Relaxed surfaces of Nb3Ge (Pm-3n)

Miller indices refer to the conventional cell with roughly a = 5.2 Å. A slab's termination, or an adsorbate's site, needn't be the most stable one. Unless it was free, the lattice is the bulk crystal's, which may come from another functional.

A (211) slab (10 Ge and 30 Nb atoms), relaxed in RPBE:
40
Lattice="7.3434 0 0 0 8.9938 0 0 0 24.3193" pbc="T T F"
Nb 2.614 3.872 7.65
Nb 4.73 8.369 7.65
Nb 1.956 0.491 7.973
Ge 7.32 2.932 8.046
Nb 5.387 4.988 7.973
Ge 0.024 7.428 8.046
Nb 4.444 2.276 8.538
Nb 2.899 6.773 8.538
Nb 6.377 0.728 9.501
Nb 0.966 5.225 9.501
Nb 1.865 2.196 9.975
Nb 5.478 6.693 9.975
Ge 3.656 4.485 10.148
Ge 3.688 8.982 10.148
Nb 6.387 3.789 10.573
Nb 0.956 8.286 10.573
Nb 4.61 2.221 11.61
Nb 2.733 6.718 11.61
Ge 0 1.499 12.16
Nb 1.776 3.747 12.16
Ge 0 5.996 12.16
Nb 5.567 8.244 12.16
Nb 2.733 0.777 12.71
Nb 4.61 5.274 12.71
Nb 6.387 3.705 13.747
Nb 0.956 8.202 13.747
Ge 3.656 3.01 14.171
Ge 3.688 7.507 14.171
Nb 5.478 0.802 14.344
Nb 1.865 5.299 14.344
Nb 0.966 2.27 14.818
Nb 6.377 6.766 14.818
Nb 2.899 0.722 15.781
Nb 4.444 5.218 15.781
Ge 0.024 0.066 16.273
Nb 5.387 2.507 16.346
Ge 7.32 4.563 16.273
Nb 1.956 7.004 16.346
Nb 2.614 3.622 16.669
Nb 4.73 8.119 16.669

A (211) slab with CO added as an adsorbate (1 C, 10 Ge, 30 Nb and 1 O atoms), relaxed in RPBE with the first 22 atoms held:
42
Lattice="7.3434 0 0 0 8.9938 0 0 0 24.3193" pbc="T T F"
Nb 2.614 3.872 6.4
Nb 4.73 8.369 6.4
Nb 1.956 0.491 6.723
Nb 5.387 4.988 6.723
Ge 7.32 2.932 6.796
Ge 0.024 7.428 6.796
Nb 4.444 2.276 7.288
Nb 2.899 6.773 7.288
Nb 6.377 0.728 8.251
Nb 0.966 5.225 8.251
Nb 1.865 2.196 8.725
Nb 5.478 6.693 8.725
Ge 3.656 4.485 8.898
Ge 3.688 8.982 8.898
Nb 6.387 3.789 9.323
Nb 0.956 8.286 9.323
Nb 4.61 2.221 10.36
Nb 2.733 6.718 10.36
Ge 0 1.499 10.91
Nb 1.776 3.747 10.91
Ge 0 5.996 10.91
Nb 5.567 8.244 10.91
Nb 2.725 0.787 11.474
Nb 4.591 5.278 11.456
Nb 6.387 3.699 12.477
Nb 0.923 8.214 12.458
Ge 3.653 3.014 12.934
Ge 3.668 7.528 12.953
Nb 5.48 0.823 13.109
Nb 1.87 5.31 13.098
Nb 6.397 6.778 13.539
Nb 0.972 2.295 13.581
Nb 2.855 0.757 14.548
Nb 4.532 5.231 14.505
Ge 0.06 0.065 15.008
Ge 7.298 4.532 14.956
Nb 5.338 2.499 15.137
Nb 1.876 6.988 15.254
Nb 2.677 3.746 15.468
Nb 4.749 8.068 15.523
C 3.721 6.494 16.312
O 2.758 5.708 16.827

A (211) slab with H added as an adsorbate (10 Ge, 1 H and 30 Nb atoms), relaxed in RPBE with the first 22 atoms held:
41
Lattice="7.3434 0 0 0 8.9938 0 0 0 24.3193" pbc="T T F"
Nb 2.614 3.872 6.4
Nb 4.73 8.369 6.4
Nb 1.956 0.491 6.723
Nb 5.387 4.988 6.723
Ge 7.32 2.932 6.796
Ge 0.024 7.428 6.796
Nb 4.444 2.276 7.288
Nb 2.899 6.773 7.288
Nb 6.377 0.728 8.251
Nb 0.966 5.225 8.251
Nb 1.865 2.196 8.725
Nb 5.478 6.693 8.725
Ge 3.656 4.485 8.898
Ge 3.688 8.982 8.898
Nb 6.387 3.789 9.323
Nb 0.956 8.286 9.323
Nb 4.61 2.221 10.36
Nb 2.733 6.718 10.36
Ge 0 1.499 10.91
Nb 1.776 3.747 10.91
Ge 0 5.996 10.91
Nb 5.567 8.244 10.91
Nb 2.732 0.784 11.466
Nb 4.604 5.277 11.467
Nb 6.377 3.704 12.502
Nb 0.953 8.195 12.486
Ge 3.656 3.018 12.922
Ge 3.69 7.518 12.921
Nb 5.487 0.806 13.095
Nb 1.857 5.31 13.092
Nb 0.972 2.285 13.553
Nb 6.367 6.758 13.574
Nb 2.892 0.726 14.532
Nb 4.412 5.212 14.564
Ge 0.058 0.061 15.006
Ge 7.327 4.581 15.027
Nb 5.376 2.533 15.101
Nb 1.973 7.014 15.116
Nb 2.597 3.575 15.432
Nb 4.784 8.187 15.41
H 3.748 6.553 16.005

A (211) slab with OH added as an adsorbate (10 Ge, 1 H, 30 Nb and 1 O atoms), relaxed in RPBE with the first 22 atoms held:
42
Lattice="7.3434 0 0 0 8.9938 0 0 0 24.3193" pbc="T T F"
Nb 2.614 3.872 6.4
Nb 4.73 8.369 6.4
Nb 1.956 0.491 6.723
Nb 5.387 4.988 6.723
Ge 7.32 2.932 6.796
Ge 0.024 7.428 6.796
Nb 4.444 2.276 7.288
Nb 2.899 6.773 7.288
Nb 6.377 0.728 8.251
Nb 0.966 5.225 8.251
Nb 1.865 2.196 8.725
Nb 5.478 6.693 8.725
Ge 3.656 4.485 8.898
Ge 3.688 8.982 8.898
Nb 6.387 3.789 9.323
Nb 0.956 8.286 9.323
Nb 4.61 2.221 10.36
Nb 2.733 6.718 10.36
Ge 0 1.499 10.91
Nb 1.776 3.747 10.91
Ge 0 5.996 10.91
Nb 5.567 8.244 10.91
Nb 2.732 0.775 11.453
Nb 4.6 5.277 11.475
Nb 6.374 3.717 12.505
Nb 0.965 8.189 12.479
Ge 3.66 3.016 12.921
Ge 3.699 7.502 12.941
Nb 5.488 0.805 13.083
Nb 1.872 5.304 13.119
Nb 0.962 2.288 13.525
Nb 6.382 6.758 13.582
Nb 2.88 0.727 14.491
Nb 4.419 5.182 14.616
Ge 0.069 0.084 15.002
Ge 7.322 4.578 15.036
Nb 5.36 2.508 15.098
Nb 1.936 7.047 15.136
Nb 2.551 3.487 15.426
Nb 4.845 8.164 15.425
O 3.776 6.508 16.377
H 3.86 6.174 17.284

A (211) slab with OH added as an adsorbate (10 Ge, 1 H, 30 Nb and 1 O atoms), relaxed in RPBE with the first 22 atoms held:
42
Lattice="7.3434 0 0 0 8.9938 0 0 0 24.3193" pbc="T T F"
Nb 2.614 3.872 6.4
Nb 4.73 8.369 6.4
Nb 1.956 0.491 6.723
Nb 5.387 4.988 6.723
Ge 7.32 2.932 6.796
Ge 0.024 7.428 6.796
Nb 4.444 2.276 7.288
Nb 2.899 6.773 7.288
Nb 6.377 0.728 8.251
Nb 0.966 5.225 8.251
Nb 1.865 2.196 8.725
Nb 5.478 6.693 8.725
Ge 3.656 4.485 8.898
Ge 3.688 8.982 8.898
Nb 6.387 3.789 9.323
Nb 0.956 8.286 9.323
Nb 4.61 2.221 10.36
Nb 2.733 6.718 10.36
Ge 0 1.499 10.91
Nb 1.776 3.747 10.91
Ge 0 5.996 10.91
Nb 5.567 8.244 10.91
Nb 2.738 0.798 11.472
Nb 4.595 5.291 11.459
Nb 6.384 3.688 12.44
Nb 0.942 8.226 12.482
Ge 3.643 3.033 12.946
Ge 3.655 7.528 12.936
Nb 5.492 0.826 13.118
Nb 1.832 5.329 13.11
Nb 0.959 2.282 13.594
Nb 6.398 6.798 13.568
Nb 4.495 5.255 14.47
Nb 2.905 0.753 14.563
Ge 7.198 4.495 14.894
Ge 0.119 0.025 15.033
Nb 5.325 2.504 15.146
Nb 2.076 6.902 15.286
Nb 4.75 8.225 15.395
Nb 2.628 3.852 15.485
O 2.069 5.452 16.91
H 1.204 5.332 17.341

A (211) slab with OH added as an adsorbate (10 Ge, 1 H, 30 Nb and 1 O atoms), relaxed in RPBE with the first 22 atoms held:
42
Lattice="7.3434 0 0 0 8.9938 0 0 0 24.3193" pbc="T T F"
Nb 2.614 3.872 6.4
Nb 4.73 8.369 6.4
Nb 1.956 0.491 6.723
Nb 5.387 4.988 6.723
Ge 7.32 2.932 6.796
Ge 0.024 7.428 6.796
Nb 4.444 2.276 7.288
Nb 2.899 6.773 7.288
Nb 6.377 0.728 8.251
Nb 0.966 5.225 8.251
Nb 1.865 2.196 8.725
Nb 5.478 6.693 8.725
Ge 3.656 4.485 8.898
Ge 3.688 8.982 8.898
Nb 6.387 3.789 9.323
Nb 0.956 8.286 9.323
Nb 4.61 2.221 10.36
Nb 2.733 6.718 10.36
Ge 0 1.499 10.91
Nb 1.776 3.747 10.91
Ge 0 5.996 10.91
Nb 5.567 8.244 10.91
Nb 2.738 0.787 11.469
Nb 4.615 5.284 11.461
Nb 6.37 3.689 12.498
Nb 0.949 8.202 12.489
Ge 3.684 7.52 12.918
Ge 3.632 3.036 12.96
Nb 5.471 0.813 13.1
Nb 1.84 5.33 13.072
Nb 0.953 2.268 13.554
Nb 6.378 6.762 13.582
Nb 2.878 0.715 14.526
Nb 4.436 5.265 14.516
Ge 0.041 0.062 15.016
Ge 0.014 4.521 14.973
Nb 5.402 2.511 15.088
Nb 1.982 6.958 15.096
Nb 4.75 8.121 15.414
Nb 2.636 3.564 15.653
O 2.574 3.448 17.59
H 1.956 2.95 18.148

A (211) slab with CO added as an adsorbate (1 C, 10 Ge, 30 Nb and 1 O atoms), relaxed in r2SCAN with the first 22 atoms held:
42
Lattice="7.2789 0 0 0 8.9148 0 0 0 24.2356" pbc="T T F"
Nb 1.035 2.333 6.388
Nb 6.244 6.79 6.388
Nb 5.57 3.461 6.711
Nb 1.709 7.918 6.711
Ge 3.653 1.424 6.81
Ge 3.626 5.881 6.81
Nb 6.509 0.77 7.266
Nb 0.77 5.227 7.266
Nb 2.682 3.694 8.23
Nb 4.597 8.151 8.23
Nb 1.788 0.687 8.708
Nb 5.491 5.145 8.708
Ge 0.016 2.957 8.87
Ge 7.263 7.415 8.87
Nb 4.586 2.269 9.295
Nb 2.693 6.726 9.295
Nb 6.346 0.715 10.324
Nb 0.932 5.173 10.324
Ge 3.639 0 10.868
Nb 1.875 2.229 10.868
Ge 3.639 4.457 10.868
Nb 5.404 6.686 10.868
Nb 6.338 3.751 11.425
Nb 0.911 8.201 11.408
Nb 4.554 2.199 12.402
Nb 2.694 6.644 12.423
Ge 7.277 1.522 12.893
Ge 7.261 5.959 12.88
Nb 1.79 3.791 13.047
Nb 5.497 8.236 13.036
Nb 2.701 0.776 13.479
Nb 4.599 5.242 13.52
Nb 0.86 8.157 14.442
Nb 6.461 3.721 14.48
Ge 3.694 3.031 14.924
Ge 3.604 7.462 14.869
Nb 1.653 5.452 15.075
Nb 5.486 0.977 15.187
Nb 1.072 2.078 15.443
Nb 6.302 6.687 15.39
C 0.053 0.51 16.216
O 6.394 8.61 16.699

A (211) slab with H added as an adsorbate (10 Ge, 1 H and 30 Nb atoms), relaxed in r2SCAN with the first 22 atoms held:
41
Lattice="7.2789 0 0 0 8.9148 0 0 0 24.2356" pbc="T T F"
Nb 1.035 2.333 6.388
Nb 6.244 6.79 6.388
Nb 5.57 3.461 6.711
Nb 1.709 7.918 6.711
Ge 3.653 1.424 6.81
Ge 3.626 5.881 6.81
Nb 6.509 0.77 7.266
Nb 0.77 5.227 7.266
Nb 2.682 3.694 8.23
Nb 4.597 8.151 8.23
Nb 1.788 0.687 8.708
Nb 5.491 5.145 8.708
Ge 0.016 2.957 8.87
Ge 7.263 7.415 8.87
Nb 4.586 2.269 9.295
Nb 2.693 6.726 9.295
Nb 6.346 0.715 10.324
Nb 0.932 5.173 10.324
Ge 3.639 0 10.868
Nb 1.875 2.229 10.868
Ge 3.639 4.457 10.868
Nb 5.404 6.686 10.868
Nb 6.348 3.749 11.417
Nb 0.924 8.201 11.419
Nb 4.584 2.183 12.43
Nb 2.685 6.646 12.443
Ge 0.018 1.512 12.866
Ge 7.265 5.967 12.868
Nb 1.796 3.773 13.03
Nb 5.484 8.241 13.031
Nb 2.67 0.753 13.509
Nb 4.603 5.238 13.493
Nb 6.508 3.701 14.467
Nb 0.74 8.141 14.496
Ge 3.683 3.029 14.909
Ge 3.63 7.51 14.932
Nb 1.693 5.479 15.035
Nb 5.595 1.023 15.052
Nb 1.077 2.182 15.343
Nb 6.222 6.531 15.36
H 0.064 0.553 15.95

A (211) slab with OH added as an adsorbate (10 Ge, 1 H, 30 Nb and 1 O atoms), relaxed in r2SCAN with the first 22 atoms held:
42
Lattice="7.2789 0 0 0 8.9148 0 0 0 24.2356" pbc="T T F"
Nb 1.035 2.333 6.388
Nb 6.244 6.79 6.388
Nb 5.57 3.461 6.711
Nb 1.709 7.918 6.711
Ge 3.653 1.424 6.81
Ge 3.626 5.881 6.81
Nb 6.509 0.77 7.266
Nb 0.77 5.227 7.266
Nb 2.682 3.694 8.23
Nb 4.597 8.151 8.23
Nb 1.788 0.687 8.708
Nb 5.491 5.145 8.708
Ge 0.016 2.957 8.87
Ge 7.263 7.415 8.87
Nb 4.586 2.269 9.295
Nb 2.693 6.726 9.295
Nb 6.346 0.715 10.324
Nb 0.932 5.173 10.324
Ge 3.639 0 10.868
Nb 1.875 2.229 10.868
Ge 3.639 4.457 10.868
Nb 5.404 6.686 10.868
Nb 6.347 3.739 11.405
Nb 0.922 8.201 11.424
Nb 4.596 2.176 12.426
Nb 2.681 6.659 12.451
Ge 0.027 1.496 12.884
Ge 7.266 5.962 12.866
Nb 1.796 3.774 13.021
Nb 5.497 8.234 13.055
Nb 2.685 0.755 13.516
Nb 4.589 5.24 13.464
Nb 6.49 3.697 14.426
Nb 0.744 8.11 14.55
Ge 3.697 3.053 14.912
Ge 3.625 7.513 14.945
Nb 1.679 5.463 15.03
Nb 5.556 1.048 15.063
Nb 1.153 2.154 15.348
Nb 6.171 6.441 15.351
O 0.096 0.497 16.268
H 0.187 0.151 17.161

A (211) slab with OH added as an adsorbate (10 Ge, 1 H, 30 Nb and 1 O atoms), relaxed in r2SCAN with the first 22 atoms held:
42
Lattice="7.2789 0 0 0 8.9148 0 0 0 24.2356" pbc="T T F"
Nb 1.035 2.333 6.388
Nb 6.244 6.79 6.388
Nb 5.57 3.461 6.711
Nb 1.709 7.918 6.711
Ge 3.653 1.424 6.81
Ge 3.626 5.881 6.81
Nb 6.509 0.77 7.266
Nb 0.77 5.227 7.266
Nb 2.682 3.694 8.23
Nb 4.597 8.151 8.23
Nb 1.788 0.687 8.708
Nb 5.491 5.145 8.708
Ge 0.016 2.957 8.87
Ge 7.263 7.415 8.87
Nb 4.586 2.269 9.295
Nb 2.693 6.726 9.295
Nb 6.346 0.715 10.324
Nb 0.932 5.173 10.324
Ge 3.639 0 10.868
Nb 1.875 2.229 10.868
Ge 3.639 4.457 10.868
Nb 5.404 6.686 10.868
Nb 6.353 3.761 11.424
Nb 0.914 8.216 11.411
Nb 4.57 2.212 12.427
Nb 2.69 6.629 12.381
Ge 7.262 1.519 12.878
Ge 7.254 5.978 12.889
Nb 1.805 3.792 13.055
Nb 5.457 8.256 13.051
Nb 2.7 0.792 13.507
Nb 4.593 5.23 13.533
Nb 0.82 8.18 14.408
Nb 6.521 3.718 14.501
Ge 3.5 7.422 14.804
Ge 3.75 2.99 14.947
Nb 1.653 5.45 15.075
Nb 5.685 0.912 15.213
Nb 1.058 2.228 15.32
Nb 6.26 6.799 15.405
O 5.692 8.381 16.795
H 4.846 8.264 17.246

A (211) slab with OH added as an adsorbate (10 Ge, 1 H, 30 Nb and 1 O atoms), relaxed in r2SCAN with the first 22 atoms held:
42
Lattice="7.2789 0 0 0 8.9148 0 0 0 24.2356" pbc="T T F"
Nb 1.035 2.333 6.388
Nb 6.244 6.79 6.388
Nb 5.57 3.461 6.711
Nb 1.709 7.918 6.711
Ge 3.653 1.424 6.81
Ge 3.626 5.881 6.81
Nb 6.509 0.77 7.266
Nb 0.77 5.227 7.266
Nb 2.682 3.694 8.23
Nb 4.597 8.151 8.23
Nb 1.788 0.687 8.708
Nb 5.491 5.145 8.708
Ge 0.016 2.957 8.87
Ge 7.263 7.415 8.87
Nb 4.586 2.269 9.295
Nb 2.693 6.726 9.295
Nb 6.346 0.715 10.324
Nb 0.932 5.173 10.324
Ge 3.639 0 10.868
Nb 1.875 2.229 10.868
Ge 3.639 4.457 10.868
Nb 5.404 6.686 10.868
Nb 6.344 3.75 11.411
Nb 0.925 8.209 11.42
Nb 4.603 2.175 12.439
Nb 2.701 6.651 12.431
Ge 0.039 1.525 12.91
Ge 7.266 5.969 12.863
Nb 1.808 3.8 13.01
Nb 5.498 8.239 13.033
Nb 2.704 0.756 13.484
Nb 4.595 5.215 13.521
Nb 6.507 3.735 14.457
Nb 0.789 8.138 14.465
Ge 3.605 2.988 14.88
Ge 3.609 7.49 14.92
Nb 5.54 0.998 15.02
Nb 1.683 5.412 15.028
Nb 6.228 6.59 15.341
Nb 0.992 2.095 15.576
O 1.027 1.973 17.488
H 0.544 2.4 18.197
